Relaxed structures from a DFT study of Be on Al's site next to Mg on Al's site in AlN (P63mc)

They can include metastable forms, forms that only their symmetry keeps from distorting, and reference structures, such as a clean host or a free molecule. Many lattices were held, and may come from another functional. Learned potentials proposed many of the starting structures, and made any amorphous part.

A supercell with the defect (34 Al, 1 Be, 1 Mg and 36 N atoms, net moment 2 μB), relaxed in r2SCAN:
72
Lattice="-7.7678 -2.6908 -4.9789 7.7678 2.6908 -4.9789 4.6607 -8.0725 4.9789" pbc="T T T"
N -1.577 -0.888 -8.083
N 1.559 -0.887 -8.056
Al -0.016 -1.77 -7.537
N -1.666 -4.54 -5.613
N 1.65 -4.524 -5.609
N 4.685 -4.485 -5.573
N -3.056 -1.76 -5.558
N 3.088 -1.797 -5.565
N -0.096 -1.538 -5.62
N 4.647 0.892 -5.567
Be -1.631 -0.87 -5.374
Al 1.559 -6.265 -4.983
Al 4.676 -6.273 -4.98
Al -3.103 -3.574 -4.984
Mg -0.019 -3.597 -4.985
Al 3.121 -3.604 -4.98
Al 1.565 -0.874 -4.951
Al 4.652 -0.904 -4.976
Al 6.204 1.795 -4.992
N -4.65 -6.273 -3.09
N -1.551 -6.271 -3.081
N 1.554 -6.274 -3.081
N 4.66 -6.282 -3.083
N 7.763 -6.275 -3.082
N -3.115 -3.59 -3.077
N 3.116 -3.587 -3.073
N 6.217 -3.597 -3.086
N 1.557 -0.894 -3.068
N 4.649 -0.888 -3.089
N 7.764 -0.892 -3.058
N 0.006 -3.576 -2.959
N -1.552 -0.894 -2.832
Al -3.1 -7.166 -2.492
Al -0.001 -7.166 -2.493
Al 3.102 -7.173 -2.502
Al 6.21 -7.169 -2.492
Al -4.664 -4.492 -2.49
Al -1.551 -4.477 -2.479
Al 1.558 -4.483 -2.477
Al 4.664 -4.488 -2.485
Al 7.768 -4.481 -2.488
Al -3.155 -1.821 -2.486
Al 3.115 -1.797 -2.481
Al 6.193 -1.804 -2.487
Al 9.336 -1.793 -2.488
Al 4.654 0.898 -2.491
Al 0.047 -1.818 -2.438
N -1.535 -9.859 -0.586
N 0.005 -7.173 -0.596
N 3.104 -7.244 -0.595
N 6.216 -7.171 -0.591
N -1.563 -4.488 -0.57
N 1.569 -4.506 -0.569
N 4.65 -4.522 -0.589
N 7.768 -4.482 -0.589
N 10.886 -4.488 -0.585
N 3.093 -1.784 -0.587
N 0.007 -1.787 -0.542
Al 0.032 -8.959 -0.004
Al -1.544 -6.283 0.001
Al 1.563 -6.31 -0.001
Al 4.64 -6.317 0
Al 7.767 -6.265 0.007
Al 0.005 -3.604 -0.003
Al 3.117 -3.587 -0.003
Al 6.196 -3.592 -0.006
Al 1.564 -0.883 0.007
N 1.552 -6.281 1.889
N 4.663 -6.276 1.899
N 7.762 -6.274 1.901
Al 6.215 -7.169 2.498
Al 3.106 -7.117 2.5

A supercell with the defect (34 Al, 1 Be, 1 Mg and 36 N atoms, net moment 2 μB), relaxed in HSE06:
72
Lattice="-7.7678 -2.6908 -4.9789 7.7678 2.6908 -4.9789 4.6607 -8.0725 4.9789" pbc="T T T"
N -1.579 -0.887 -8.082
N 1.56 -0.887 -8.056
Al -0.016 -1.77 -7.556
N -1.665 -4.54 -5.612
N 1.653 -4.525 -5.611
N 4.686 -4.486 -5.573
N -3.053 -1.759 -5.559
N 3.089 -1.798 -5.565
N -0.1 -1.517 -5.629
N 4.646 0.892 -5.566
Be -1.646 -0.854 -5.393
Al 1.56 -6.266 -4.983
Al 4.675 -6.273 -4.98
Al -3.102 -3.573 -4.986
Mg -0.016 -3.618 -4.979
Al 3.123 -3.606 -4.98
Al 4.653 -0.904 -4.975
Al 6.201 1.796 -4.991
Al 1.578 -0.87 -4.946
N -4.65 -6.273 -3.09
N -1.551 -6.271 -3.081
N 1.553 -6.272 -3.081
N 4.66 -6.282 -3.082
N 7.763 -6.276 -3.082
N -3.114 -3.59 -3.076
N 3.116 -3.587 -3.072
N 6.218 -3.599 -3.085
N 1.557 -0.895 -3.066
N 4.649 -0.889 -3.088
N 7.764 -0.893 -3.055
N 0.006 -3.575 -2.959
N -1.551 -0.895 -2.822
Al -3.099 -7.166 -2.493
Al -0.001 -7.165 -2.494
Al 3.1 -7.17 -2.503
Al 6.21 -7.169 -2.492
Al -4.663 -4.493 -2.49
Al -1.55 -4.477 -2.477
Al 1.557 -4.483 -2.475
Al 4.664 -4.489 -2.484
Al 7.769 -4.481 -2.488
Al -3.159 -1.824 -2.482
Al 3.117 -1.798 -2.479
Al 6.193 -1.806 -2.486
Al 9.338 -1.794 -2.488
Al 4.652 0.897 -2.491
Al 0.052 -1.822 -2.429
N -1.534 -9.859 -0.586
N 0.005 -7.173 -0.597
N 3.101 -7.246 -0.596
N 6.215 -7.174 -0.591
N -1.563 -4.489 -0.569
N 1.569 -4.504 -0.568
N 4.648 -4.525 -0.588
N 7.768 -4.482 -0.589
N 10.887 -4.489 -0.584
N 3.094 -1.784 -0.586
N 0.007 -1.787 -0.536
Al 0.034 -8.958 -0.006
Al -1.544 -6.284 0.001
Al 1.564 -6.309 -0.004
Al 4.637 -6.319 -0.003
Al 7.765 -6.264 0.006
Al 0.005 -3.606 -0.001
Al 3.117 -3.588 -0.003
Al 6.192 -3.592 -0.008
Al 1.567 -0.882 0.007
N 1.552 -6.282 1.888
N 4.663 -6.277 1.898
N 7.761 -6.274 1.902
Al 6.214 -7.168 2.499
Al 3.106 -7.112 2.504

A supercell with the defect (34 Al, 1 Be, 1 Mg and 36 N atoms, net moment 2 μB), relaxed in PBEsol:
72
Lattice="-7.7678 -2.6908 -4.9789 7.7678 2.6908 -4.9789 4.6607 -8.0725 4.9789" pbc="T T T"
N -1.575 -0.888 -8.088
N 1.554 -0.889 -8.054
Al -0.024 -1.766 -7.498
N -1.672 -4.543 -5.618
N 1.647 -4.525 -5.609
N 4.683 -4.486 -5.57
N 3.086 -1.796 -5.565
N -0.101 -1.563 -5.591
N 4.651 0.894 -5.58
N -3.052 -1.755 -5.539
Be -1.603 -0.886 -5.25
Al 1.562 -6.27 -4.984
Al 4.673 -6.276 -4.983
Al -3.109 -3.573 -4.979
Mg -0.021 -3.579 -4.987
Al 3.121 -3.601 -4.979
Al 1.547 -0.88 -4.96
Al 4.648 -0.899 -4.98
Al 6.206 1.792 -4.998
N -4.65 -6.272 -3.089
N -1.551 -6.272 -3.079
N 1.56 -6.277 -3.08
N 4.657 -6.283 -3.082
N 7.759 -6.273 -3.083
N -3.116 -3.593 -3.075
N 3.117 -3.584 -3.073
N 6.217 -3.596 -3.085
N 1.558 -0.892 -3.071
N 4.648 -0.881 -3.087
N 7.765 -0.888 -3.063
N 0.006 -3.584 -2.957
N -1.553 -0.895 -2.925
Al -3.102 -7.169 -2.491
Al 0.001 -7.166 -2.494
Al 3.105 -7.184 -2.489
Al 6.21 -7.171 -2.491
Al -4.667 -4.491 -2.489
Al -1.552 -4.478 -2.477
Al 1.559 -4.483 -2.479
Al 4.664 -4.489 -2.488
Al 7.768 -4.481 -2.487
Al -3.14 -1.811 -2.507
Al 0.031 -1.809 -2.469
Al 3.111 -1.792 -2.485
Al 6.194 -1.798 -2.498
Al 9.334 -1.791 -2.491
Al 4.665 0.907 -2.477
N -1.536 -9.859 -0.586
N 0.003 -7.172 -0.597
N 3.106 -7.243 -0.577
N 6.222 -7.166 -0.591
N -1.566 -4.488 -0.567
N 1.573 -4.505 -0.569
N 4.653 -4.52 -0.59
N 7.77 -4.483 -0.587
N 10.886 -4.491 -0.601
N 0.003 -1.786 -0.56
N 3.091 -1.784 -0.587
Al 0.028 -8.958 -0.003
Al -1.545 -6.283 0
Al 1.559 -6.31 0
Al 4.647 -6.318 0.003
Al 7.774 -6.269 0.006
Al 0.004 -3.598 -0.01
Al 3.118 -3.586 -0.003
Al 6.202 -3.596 -0.002
Al 1.557 -0.884 0.006
N 1.548 -6.279 1.89
N 4.668 -6.273 1.899
N 7.768 -6.273 1.905
Al 6.217 -7.171 2.496
Al 3.106 -7.134 2.476

A supercell with the defect (34 Al, 1 Be, 1 Mg and 36 N atoms, net moment 2 μB), relaxed in RPBE:
72
Lattice="-7.7678 -2.6908 -4.9789 7.7678 2.6908 -4.9789 4.6607 -8.0725 4.9789" pbc="T T T"
N -1.575 -0.888 -8.086
N 1.555 -0.889 -8.053
Al -0.022 -1.767 -7.504
N -1.67 -4.542 -5.617
N 1.646 -4.524 -5.608
N 4.683 -4.486 -5.571
N 3.085 -1.796 -5.565
N -0.102 -1.56 -5.594
N 4.651 0.894 -5.578
N -3.049 -1.755 -5.539
Be -1.608 -0.883 -5.285
Al 1.562 -6.268 -4.984
Al 4.674 -6.276 -4.983
Al -3.108 -3.573 -4.981
Mg -0.021 -3.579 -4.989
Al 3.12 -3.602 -4.98
Al 1.55 -0.88 -4.959
Al 4.648 -0.9 -4.98
Al 6.205 1.792 -4.996
N -4.65 -6.273 -3.09
N -1.551 -6.272 -3.079
N 1.559 -6.276 -3.079
N 4.657 -6.283 -3.081
N 7.759 -6.273 -3.083
N -3.116 -3.593 -3.076
N 3.117 -3.585 -3.073
N 6.217 -3.596 -3.085
N 1.558 -0.892 -3.071
N 4.648 -0.882 -3.088
N 7.765 -0.889 -3.061
N 0.006 -3.582 -2.96
N -1.553 -0.894 -2.906
Al -3.101 -7.168 -2.492
Al 0.001 -7.166 -2.494
Al 3.104 -7.182 -2.49
Al 6.21 -7.17 -2.492
Al -4.667 -4.492 -2.489
Al -1.552 -4.477 -2.478
Al 1.559 -4.482 -2.479
Al 4.664 -4.489 -2.488
Al 7.768 -4.481 -2.487
Al -3.145 -1.814 -2.504
Al 0.036 -1.812 -2.462
Al 3.112 -1.793 -2.484
Al 6.194 -1.799 -2.496
Al 9.335 -1.792 -2.49
Al 4.662 0.905 -2.478
N -1.535 -9.859 -0.586
N 0.004 -7.172 -0.597
N 3.105 -7.246 -0.577
N 6.221 -7.167 -0.591
N -1.565 -4.487 -0.567
N 1.572 -4.505 -0.569
N 4.653 -4.521 -0.589
N 7.77 -4.482 -0.587
N 10.887 -4.492 -0.597
N 0.004 -1.786 -0.556
N 3.092 -1.784 -0.586
Al 0.03 -8.958 -0.004
Al -1.545 -6.283 0
Al 1.56 -6.31 -0.001
Al 4.646 -6.318 0.002
Al 7.773 -6.268 0.007
Al 0.005 -3.599 -0.008
Al 3.118 -3.586 -0.004
Al 6.201 -3.595 -0.003
Al 1.558 -0.884 0.007
N 1.548 -6.279 1.89
N 4.667 -6.274 1.899
N 7.768 -6.274 1.905
Al 6.217 -7.171 2.496
Al 3.106 -7.129 2.48

A supercell with the defect (78 Al, 1 Be, 1 Mg and 80 N atoms, net moment 2 μB), relaxed in r2SCAN:
160
Lattice="-12.4285 0 0 6.2142 -5.3817 9.9579 -1.5536 13.4542 0" pbc="T T T"
Al -12.422 1.801 0.011
Al -3.117 1.802 0.008
Al -7.768 4.484 0.007
Al -12.429 7.172 0.001
Al -3.109 7.171 0.004
Al -10.874 9.867 0.002
Al -4.662 9.86 0.008
Al -12.418 12.568 0.02
Al -9.321 12.559 0.004
Al -6.221 12.562 0.007
Al -3.11 12.564 0.011
N -10.871 -0.896 1.912
N -7.767 -0.899 1.903
N -4.663 -0.9 1.904
N -1.557 -0.893 1.908
N -9.32 1.787 1.889
N -6.215 1.787 1.889
N -3.11 1.795 1.905
N 0.002 1.797 1.907
N -10.883 4.493 1.885
N -7.769 4.49 1.923
N -4.653 4.49 1.887
N -1.553 4.485 1.896
N -9.338 7.184 1.869
N -6.211 7.18 1.889
N -3.109 7.173 1.906
N -0.002 7.174 1.902
N -10.876 9.869 1.902
N -7.769 9.864 1.898
N -4.663 9.868 1.905
N -1.556 9.866 1.898
Al -7.781 6.302 2.423
Al -10.872 0.899 2.499
Al -7.768 0.899 2.492
Al -4.664 0.896 2.496
Al -1.554 0.901 2.496
Al -9.342 3.58 2.493
Al -6.195 3.58 2.498
Al -3.106 3.592 2.494
Al 0 3.595 2.496
Al -10.878 6.278 2.484
Al -4.663 6.274 2.489
Al -1.553 6.276 2.492
Al -9.326 8.97 2.478
Al -6.215 8.971 2.485
Al -3.106 8.968 2.488
Al -0.003 8.97 2.486
Al -10.872 11.659 2.497
Al -7.77 11.657 2.494
Al -4.662 11.662 2.494
Al -1.554 11.659 2.488
N -9.428 3.537 4.345
N -7.862 6.539 4.34
N -9.316 -1.812 4.395
N -6.221 -1.816 4.393
N -3.107 -1.8 4.391
N -0.004 -1.8 4.389
N -7.768 0.893 4.39
N -4.653 0.875 4.393
N -1.551 0.898 4.393
N 1.546 0.878 4.395
N -6.114 3.544 4.352
N -3.086 3.59 4.392
N -0.006 3.602 4.393
N -4.673 6.279 4.393
N -1.541 6.284 4.392
N 1.608 6.317 4.398
N -9.332 8.908 4.385
N -6.214 8.973 4.387
N -3.109 8.967 4.39
N -0.005 8.97 4.387
Be -9.4 7.213 4.588
Al -7.768 -0.9 4.979
Al -4.665 -0.911 4.98
Al -1.552 -0.896 4.978
Al 1.553 -0.91 4.979
Al -9.332 1.795 4.975
Al -6.204 1.797 4.972
Al -3.107 1.794 4.977
Al 0.005 1.802 4.976
Mg -7.78 4.474 4.972
Al -4.649 4.47 4.978
Al -1.548 4.49 4.982
Al 1.562 4.503 4.972
Al -6.197 7.199 5.008
Al -3.103 7.173 4.976
Al 0.028 7.18 4.974
Al -7.789 9.832 4.975
Al 1.555 9.837 4.976
Al -4.654 9.868 4.983
Al -1.555 9.863 4.978
N -6.214 -3.587 6.875
N -3.108 -3.589 6.88
N 0 -3.589 6.879
N 3.104 -3.584 6.876
N -7.768 -0.896 6.879
N -4.659 -0.901 6.879
N -1.554 -0.899 6.878
N 1.551 -0.899 6.879
N -6.214 1.794 6.878
N -3.106 1.794 6.88
N -0.001 1.794 6.879
N 3.107 1.798 6.881
N -4.655 4.487 6.883
N -1.552 4.488 6.883
N 1.549 4.484 6.88
N -6.207 7.178 6.89
N -3.107 7.176 6.876
N -0.003 7.177 6.877
N -7.763 4.497 6.998
N 3.109 7.18 7.124
Al -6.214 -1.789 7.464
Al -3.106 -1.793 7.47
Al -0.002 -1.794 7.469
Al 3.104 -1.787 7.465
Al -7.768 0.903 7.465
Al -4.664 0.897 7.459
Al -1.554 0.895 7.465
Al 1.556 0.899 7.462
Al -6.211 3.587 7.476
Al -3.106 3.59 7.465
Al -0.001 3.585 7.464
Al 3.109 3.594 7.48
Al -7.721 6.257 7.517
Al -4.651 6.274 7.474
Al -1.557 6.28 7.466
Al 1.51 6.253 7.478
Al -6.216 8.975 7.477
Al -3.107 8.968 7.467
Al -0.001 8.97 7.469
Al 3.105 9.025 7.483
N -4.662 -4.481 9.371
N -1.554 -4.486 9.364
N 1.554 -4.484 9.367
N 4.659 -4.473 9.383
N -6.216 -1.795 9.363
N -3.106 -1.792 9.37
N -0.003 -1.793 9.37
N 3.106 -1.793 9.364
N -4.665 0.896 9.357
N -1.555 0.896 9.37
N 1.553 0.897 9.363
N 4.659 0.898 9.368
N -6.204 3.582 9.384
N -3.106 3.593 9.364
N -0.002 3.591 9.367
N 3.096 3.583 9.386
N -7.762 6.295 9.41
N -4.66 6.282 9.373
N -1.554 6.282 9.368
N 1.549 6.279 9.381
Al -3.117 1.798 9.933
Al 0.003 1.796 9.943
Al 4.661 4.478 9.948
Al -3.104 -3.587 9.957
Al -0.003 -3.589 9.956
Al -4.664 -0.894 9.95
Al 1.554 -0.895 9.953
Al 4.66 -0.896 9.956
Al -1.555 4.487 9.954
